Relaxed structures from a DFT study of the Au-rich antiphase boundary on (1 1 1) with displacement vector 1/2[1 0 0] in fluorite AuAl2

They can include metastable forms and reference structures, such as a clean host or a free molecule. Learned potentials proposed many of the starting structures, and made any amorphous part.

The faulted cell (Al22Au12), relaxed in r2SCAN:
{"group": "P-1", "cell": {"a": 4.251, "b": 4.251, "c": 38.831, "alpha": 86.91, "beta": 86.89, "gamma": 60.0}, "sites": [["Al", "2i", 0.0225, 0.0225, 0.4327], ["Al", "2i", 0.0682, 0.0679, 0.2995], ["Al", "2i", 0.1145, 0.1161, 0.1556], ["Al", "2i", 0.1591, 0.1611, 0.0223], ["Al", "2i", 0.2044, 0.2026, 0.8882], ["Al", "2i", 0.2491, 0.2496, 0.75], ["Al", "2i", 0.2954, 0.2957, 0.6118], ["Al", "2i", 0.3408, 0.3407, 0.4778], ["Al", "2i", 0.3859, 0.3855, 0.3444], ["Al", "2i", 0.4335, 0.4329, 0.2005], ["Al", "2i", 0.4774, 0.4794, 0.0673], ["Au", "2i", 0.0456, 0.0452, 0.3653], ["Au", "2i", 0.0928, 0.0923, 0.2223], ["Au", "2i", 0.1818, 0.1798, 0.9551], ["Au", "2i", 0.3183, 0.3183, 0.5449], ["Au", "2i", 0.4089, 0.4085, 0.2777], ["Au", "2i", 0.4547, 0.4564, 0.1347]]}
